Relaxed surfaces of La4Pd3Cu (Pmm2)

Miller indices refer to the conventional cell with roughly a = 4.0 Å, b = 4.7 Å, c = 11.1 Å. A slab's termination, or an adsorbate's site, needn't be the most stable one. Unless it was free, the lattice is the bulk crystal's, which may come from another functional.

A (111) slab (4 Cu, 16 La and 12 Pd atoms), relaxed in r2SCAN with the first 16 atoms held:
32
Lattice="6.1014 0 0 2.5852 11.5264 0 0 0 25.3798" pbc="T T F"
Pd 2.224 1.097 10.73
Pd 3.516 6.976 10.761
La 5.274 1.725 10.9
La 6.567 7.466 10.894
La 2.224 4.192 11.569
La 3.516 9.957 11.569
Pd 5.274 4.686 11.703
Cu 6.567 10.586 11.74
Pd 5.74 0.308 13.64
Pd 7.032 6.187 13.671
La 2.689 0.937 13.81
La 3.982 6.677 13.804
La 5.74 3.403 14.479
La 7.032 9.169 14.479
Pd 2.689 3.897 14.613
Cu 3.982 9.798 14.65
La 1.804 2.474 8.043
Pd 4.887 1.89 8.109
Pd 6.068 7.738 8.132
La 3.009 8.154 8.076
La 4.882 4.904 8.693
La 6.138 10.693 8.695
Pd 1.853 5.372 8.837
Cu 3.093 11.321 8.869
Pd 4.353 5.486 16.534
Pd 5.657 11.077 16.465
La 0.08 0.207 16.664
La 7.43 5.945 16.667
La 3.179 2.685 17.314
Pd 6.224 3.143 17.253
La 4.43 8.416 17.343
Cu 7.456 9.007 17.301

A (121) slab (6 Cu, 24 La and 18 Pd atoms), relaxed in r2SCAN with the first 20 atoms held:
48
Lattice="9.1949 0 0 3.4308 11.3036 0 0 0 27.153" pbc="T T F"
Pd 6.931 5.276 11.432
Cu 8.646 11.068 11.457
Pd 0.618 1.44 11.758
Pd 2.333 7.209 11.779
La 9.813 4.596 12.326
La 11.528 10.25 12.326
La 3.5 1.903 12.858
La 5.215 7.532 12.854
Pd 3.5 4.922 13.401
Cu 5.215 10.714 13.426
Pd 6.382 1.085 13.727
Pd 8.097 6.855 13.748
La 6.382 4.242 14.295
La 8.097 9.895 14.295
La 9.264 1.549 14.827
La 10.979 7.178 14.823
Pd 9.264 4.568 15.37
Cu 10.979 10.36 15.395
Pd 2.951 0.731 15.696
Pd 4.666 6.501 15.717
Pd 7.644 2.275 8.242
Pd 9.217 8.068 8.238
La 7.576 5.387 8.5
La 9.226 11.096 8.458
La 1.192 2.596 8.934
La 2.811 8.213 8.955
Cu 8.605 0.089 9.545
Pd 10.342 5.593 9.539
Pd 4.007 1.698 9.932
Pd 5.648 7.434 9.899
La 4.014 4.896 10.395
La 5.732 10.546 10.383
La 6.95 2.283 10.944
La 8.645 7.957 10.946
La 2.936 3.839 16.2
La 4.636 9.516 16.233
La 7.578 6.884 16.739
La 5.861 1.232 16.776
Pd 5.905 4.328 17.249
Cu 7.568 10.074 17.268
Pd 8.701 0.404 17.573
Pd 10.422 6.223 17.617
La 8.695 3.584 18.206
La 10.358 9.21 18.22
La 2.302 0.801 18.625
La 4.008 6.378 18.64
Pd 2.286 3.778 18.911
Cu 3.981 9.532 18.982

A (112) slab (4 Cu, 16 La and 12 Pd atoms), relaxed in r2SCAN with the first 14 atoms held:
32
Lattice="6.1014 0 0 -0.931 12.6542 0 0 0 25.3639" pbc="T T F"
La 0 9.788 10.674
La 5.274 0.494 10.781
Cu 3.051 10.361 10.985
Pd 3.516 5.636 11.853
La 2.224 2.741 11.999
La 0.466 6.082 12.095
Pd 5.274 3.191 12.243
Pd 4.809 11.139 13.121
La 3.516 8.351 13.325
La 1.758 11.712 13.432
Cu 0.466 8.925 13.636
Pd 0.931 4.199 14.504
La 5.74 1.304 14.649
La 3.982 4.646 14.746
Pd 4.793 1.365 8.108
La 1.774 2.042 8.106
La 2.643 11.344 8.125
Cu -0.409 12.041 8.441
La 4.845 4.14 9.386
Pd -0.034 7.016 9.439
La 3.01 7.429 9.513
Pd 1.816 4.574 9.617
Pd 1.355 12.645 10.408
Pd 2.619 1.682 14.91
Pd 2.195 9.742 15.702
La 0.928 6.987 15.91
La 5.312 10.326 16.029
Cu 3.95 7.545 16.077
Pd 4.398 2.483 16.975
Pd 0.314 0.367 17.273
La 1.397 3.116 17.301
La 2.34 12.452 17.3

A (010) slab (3 Cu, 12 La and 9 Pd atoms), relaxed in r2SCAN with the first 8 atoms held:
24
Lattice="3.9715 0 0 0 11.1251 0 0 0 27.2195" pbc="T T F"
Pd 0 3.081 12.452
La 1.986 5.556 12.452
Pd 1.986 8.763 12.452
La 0 11.117 12.452
La 1.986 2.573 14.768
Pd 0 5.044 14.768
La 0 8.112 14.768
Cu 1.986 10.465 14.768
La 0 11.035 7.816
La 1.986 5.469 7.908
Pd 0 3.074 8.045
Pd 1.986 8.772 8.087
La 1.986 2.497 10.135
Pd 0 5.088 10.099
Cu 1.986 10.546 10.068
La 0 8.117 10.155
La 0 0.004 17.091
Pd 0 3.021 17.124
La 1.986 5.587 17.056
Pd 1.986 8.681 17.174
Pd 0 5.046 19.163
Cu 1.986 10.515 19.214
La 1.986 2.664 19.323
La 0 8.127 19.331

A (110) slab (4 Cu, 16 La and 12 Pd atoms), relaxed in r2SCAN with the first 16 atoms held:
32
Lattice="6.1014 0 0 0 11.1251 0 0 0 26.1924" pbc="T T F"
Pd 2.224 2.362 10.835
La 5.274 3.013 10.835
La 2.224 5.569 10.835
Pd 5.274 6.081 10.835
La 0.931 0.008 12.342
Cu 3.982 0.66 12.342
Pd 0.931 8.044 12.342
La 3.982 8.552 12.342
Pd 5.74 2.362 13.85
La 2.689 3.013 13.85
La 5.74 5.569 13.85
Pd 2.689 6.081 13.85
La 4.447 0.008 15.357
Cu 1.397 0.66 15.357
Pd 4.447 8.044 15.357
La 1.397 8.552 15.357
La 1.685 3.004 7.898
La 4.71 5.597 7.913
Pd 4.772 2.563 8.093
Pd 1.658 5.947 8.08
La 0.527 8.561 9.35
La 3.583 11.12 9.309
Cu 0.516 0.66 9.389
Pd 3.587 8.048 9.396
Pd 3.07 2.332 16.774
Pd 0.024 6.058 16.798
La 0.044 3.025 16.856
La 3.083 5.546 16.866
Cu 5.029 0.463 18.121
Pd 2.012 8.199 18.1
La 1.984 0.028 18.306
La 5.06 8.494 18.267

A (113) slab (5 Cu, 20 La and 15 Pd atoms), relaxed in r2SCAN with the first 8 atoms held:
40
Lattice="6.1014 0 0 1.6541 14.338 0 0 0 25.7246" pbc="T T F"
La 4.809 3.37 12.499
La 2.585 10.541 12.5
Pd 1.758 3.767 12.822
Pd 3.878 13.318 12.815
Pd 6.101 6.242 12.891
Cu 5.636 11.046 12.911
La 3.051 6.636 13.211
La 6.928 13.823 13.226
La 0.061 0.105 7.94
La 3.905 7.288 7.952
Cu 3.084 0.646 8.41
Pd 1.271 2.675 8.391
Pd 6.958 7.756 8.417
Pd 4.886 9.898 8.521
La 4.331 3.268 8.565
La 1.91 10.423 8.556
La 1.245 5.262 10.065
La 5.05 12.42 10.084
Pd 4.297 5.64 10.392
Pd 4.845 0.932 10.484
Cu 2.015 12.925 10.483
Pd 2.675 8.221 10.589
La 1.751 1.397 10.959
La 5.661 8.533 11.012
La 2.213 1.463 14.748
La 6.137 8.63 14.801
Pd 5.195 1.836 15.107
Cu 3.002 9.126 15.233
Pd 3.556 4.403 15.32
Pd 1.382 11.49 15.26
La 6.614 4.741 15.642
La 4.451 11.948 15.65
La 3.49 6.809 17.159
La 7.507 13.987 17.166
Pd 2.868 0.131 17.282
Pd 0.86 2.297 17.314
Pd 4.743 9.36 17.257
Cu 6.584 7.386 17.398
La 3.922 2.781 17.771
La 1.708 10.046 17.781

A (112) slab (4 Cu, 16 La and 12 Pd atoms), relaxed in r2SCAN with the first 14 atoms held:
32
Lattice="6.1014 0 0 -0.931 12.6542 0 0 0 25.3746" pbc="T T F"
La 2.224 2.741 10.616
La 0.466 6.082 10.713
Pd 5.274 3.191 10.86
Pd 4.809 11.139 11.739
La 3.516 8.351 11.943
La 1.758 11.712 12.049
Cu 0.466 8.925 12.253
Pd 0.931 4.199 13.121
La 5.74 1.304 13.267
La 3.982 4.646 13.363
Pd 2.689 1.754 13.511
Pd 2.224 9.702 14.39
La 0.931 6.915 14.593
La 5.274 10.275 14.7
La 4.804 4.269 8.064
Pd -0.251 7.022 8.109
La 2.89 7.555 8.054
Pd 1.792 4.881 8.38
La -0.03 9.743 9.338
Pd 1.365 12.53 9.342
La 5.301 0.419 9.467
Cu 3.027 10.317 9.623
Pd 3.587 5.714 10.439
Cu 3.899 7.426 14.931
Pd 4.361 2.848 15.743
Pd 0.106 0.393 15.94
La 2.238 12.636 15.856
La 1.333 3.246 15.968
Pd -0.479 7.991 16.862
La 2.628 8.809 17.223
La 4.396 5.423 17.256
Cu 1.413 6.091 17.295

A (115) slab (6 Cu, 24 La and 18 Pd atoms), relaxed in r2SCAN with the first 20 atoms held:
48
Lattice="6.1014 0 0 0.7231 18.7355 0 0 0 27.8855" pbc="T T F"
Pd 4.343 4.824 11.811
Cu 4.705 14.276 11.925
Pd 2.947 16.499 12.399
Pd 2.585 7.203 12.496
La 5.636 7.504 12.904
La 5.997 16.886 12.923
La 4.809 2.094 13.189
La 5.17 11.463 13.191
Pd 1.758 2.398 13.601
Cu 2.12 11.85 13.715
Pd 6.463 14.073 14.19
Pd 6.101 4.777 14.286
La 3.051 5.078 14.695
La 3.412 14.46 14.713
La 2.585 9.037 14.981
La 2.947 18.403 14.98
Pd 5.997 18.707 15.391
Cu 5.636 9.424 15.506
Pd 3.878 11.648 15.98
Pd 3.516 2.351 16.076
La 0.872 18.644 8.021
Cu 3.134 0.333 8.568
Pd 1.294 2.361 9.053
La 4.336 2.907 9.361
La 3.906 6.97 9.729
La 4.277 16.287 9.658
Pd 0.885 7.37 10.233
Cu 1.22 16.745 10.22
Pd 4.881 0.208 10.651
Pd 5 9.465 10.87
La 2.05 9.884 11.137
La 1.793 0.56 11.249
La 1.248 4.523 11.293
La 1.604 13.935 11.439
La 0.537 2.596 16.467
La 0.911 12.059 16.614
La 6.418 16.015 16.639
La 6.013 6.64 16.741
Cu 3.023 7.15 17.124
Pd 3.327 16.275 17.119
Pd 1.194 9.101 17.533
Pd 1.626 18.606 17.767
La 4.292 9.669 18.153
La 3.945 0.32 18.251
La 3.987 13.72 18.595
Pd 0.99 14.171 18.787
Pd 5.08 16.343 19.343
La 1.984 16.691 19.88

A (102) slab (4 Cu, 16 La and 12 Pd atoms), relaxed in r2SCAN with the first 14 atoms held:
32
Lattice="4.6318 0 0 0 13.6697 0 0 0 27.428" pbc="T T F"
La 0 1.071 11.23
La 2.316 11.507 11.361
Cu 2.316 8.438 11.61
Pd 0 9.823 12.599
La 0 6.753 12.847
La 2.316 3.499 12.964
Pd 2.316 0.333 13.144
Pd 0 1.931 14.284
La 0 12.433 14.462
La 2.316 9.199 14.593
Cu 2.316 6.13 14.842
Pd 0 7.515 15.831
La 0 4.446 16.08
La 2.316 1.191 16.196
La 0 3.46 8.105
La 2.316 0.024 8.173
Pd 0 6.314 8.21
Cu 2.316 10.848 8.662
Pd 0 12.257 9.36
La 0 9.063 9.514
Pd 2.316 2.617 9.733
La 2.316 5.845 9.902
Pd 0 4.157 11.057
Pd 2.316 11.768 16.377
La 0 10.111 17.581
Pd 0 13.339 17.692
La 2.316 6.924 17.932
Cu 2.316 3.79 18.118
Pd 0 5.042 18.76
La 0 2.26 19.277
Pd 2.316 9.644 19.282
La 2.316 12.513 19.326

A (114) slab (6 Cu, 24 La and 18 Pd atoms), relaxed in r2SCAN with the first 18 atoms held:
48
Lattice="6.1014 0 0 -1.8621 16.4076 0 0 0 28.0529" pbc="T T F"
La -0.931 11.981 11.909
La -0.466 8.015 12.056
Cu 2.12 12.423 12.388
Pd 0.362 14.685 12.616
La 4.809 2.668 12.929
La 3.412 15.127 13.095
Pd 1.758 3.015 13.305
Pd 0 5.454 13.727
La 2.585 9.765 13.953
La 3.051 5.799 14.1
Cu -0.466 10.207 14.432
Pd 3.878 12.469 14.661
La 2.224 0.452 14.974
La 0.827 12.911 15.139
Pd 5.274 0.799 15.35
Pd 3.516 3.238 15.771
La 0 7.549 15.997
La 0.466 3.583 16.144
La -1.723 16.375 8.009
Cu 3.12 0.46 8.507
Pd 1.29 2.507 8.746
La 3.943 7.161 8.923
La 4.343 3.072 8.976
Pd 0.932 7.593 9.436
Pd -1.06 9.749 9.809
La 1.634 14.261 9.924
La 2.079 10.175 10.049
Cu -1.386 14.753 10.437
Pd 4.858 0.549 10.612
La 1.249 4.875 10.756
Pd 4.309 5.199 11.117
La 1.779 0.967 11.161
Pd 2.648 7.693 11.723
Cu 2.971 7.981 16.476
Pd 1.361 10.318 16.855
La 3.881 14.611 16.883
La 4.437 10.711 17.301
Pd 0.799 14.942 17.315
Pd 1.006 0.924 17.705
La 3.389 5.387 17.995
La 4.079 1.322 18.163
Cu 0.395 5.91 18.345
Pd 4.678 7.885 18.521
La 1.659 8.52 19.129
La 1.395 12.568 19.096
Pd 4.502 13.025 19.259
Pd 2.518 15.214 19.569
La -0.569 15.662 20.03

A (105) slab (6 Cu, 24 La and 18 Pd atoms), relaxed in r2SCAN with the first 20 atoms held:
48
Lattice="4.6318 0 0 0 22.7617 0 0 0 28.876" pbc="T T F"
La 0 0.989 12.102
La 0 12.371 12.104
La 2.316 5.913 12.764
La 2.316 17.305 12.784
Pd 0 15.254 13.187
Pd 0 3.932 13.291
Pd 2.316 22.269 13.519
Cu 2.316 10.958 13.643
La 0 8.906 14.045
La 0 20.286 14.044
La 2.316 2.448 14.705
La 2.316 13.84 14.726
Pd 0 11.789 15.128
Pd 0 0.467 15.233
Pd 2.316 18.804 15.461
Cu 2.316 7.493 15.585
La 0 5.442 15.986
La 0 16.822 15.985
La 2.316 21.745 16.646
La 2.316 10.375 16.667
Cu 2.316 21.146 8.197
La 0 19.225 8.313
La 2.316 1.2 8.911
Pd 0 22.176 9.427
Cu 2.316 17.858 9.797
Pd 2.316 6.396 10.041
La 0 4.477 10.156
La 0 15.774 10.2
La 2.316 9.22 10.803
La 2.316 20.704 10.932
Pd 0 18.627 11.242
Pd 2.316 2.941 11.415
Pd 0 7.516 11.38
Cu 2.316 14.439 11.755
Pd 0 19.723 17.089
Pd 0 8.369 17.275
Pd 2.316 15.443 17.407
Cu 2.316 3.957 17.531
La 0 13.462 17.799
La 0 2.06 17.912
Pd 0 4.813 18.644
La 2.316 6.895 18.6
La 2.316 18.363 18.566
Pd 0 16.327 19.017
Pd 2.316 11.933 19.243
La 0 10.229 19.87
La 2.316 14.94 20.476
Pd 0 13.084 20.553

A (104) slab (5 Cu, 20 La and 15 Pd atoms), relaxed in r2SCAN with the first 15 atoms held:
40
Lattice="4.6318 0 0 0 19.3943 0 0 0 27.3839" pbc="T T F"
La 0 1.568 11.841
La 2.316 6.532 12.006
Cu 2.316 11.64 12.376
Pd 0 4.614 12.729
La 0 9.64 12.982
La 2.316 14.616 13.165
Pd 2.316 0.235 13.399
Pd 0 12.616 13.77
La 0 17.709 14.119
La 2.316 3.279 14.285
Cu 2.316 8.387 14.655
Pd 0 1.361 15.007
La 0 6.386 15.26
La 2.316 11.363 15.443
Pd 2.316 16.376 15.677
Cu 2.316 17.976 8.216
La 0 16.065 8.499
La 2.316 1.462 8.645
Pd 2.316 6.751 9.25
Pd 0 19.13 9.33
La 0 4.848 9.554
La 2.316 9.636 9.732
Cu 2.316 14.903 10.108
Pd 0 7.995 10.472
La 0 12.88 10.744
Pd 2.316 3.44 10.963
La 2.316 17.819 10.982
Pd 0 15.797 11.498
Pd 0 9.416 16.247
La 0 14.497 16.265
La 2.316 19.391 16.52
Cu 2.316 5.052 16.944
Pd 0 17.44 17.22
La 0 3.198 17.507
La 2.316 8.083 17.719
Pd 2.316 13.123 17.871
Pd 0 6.012 17.964
La 0 11.482 18.661
La 2.316 16.24 18.803
Pd 0 14.389 19.056
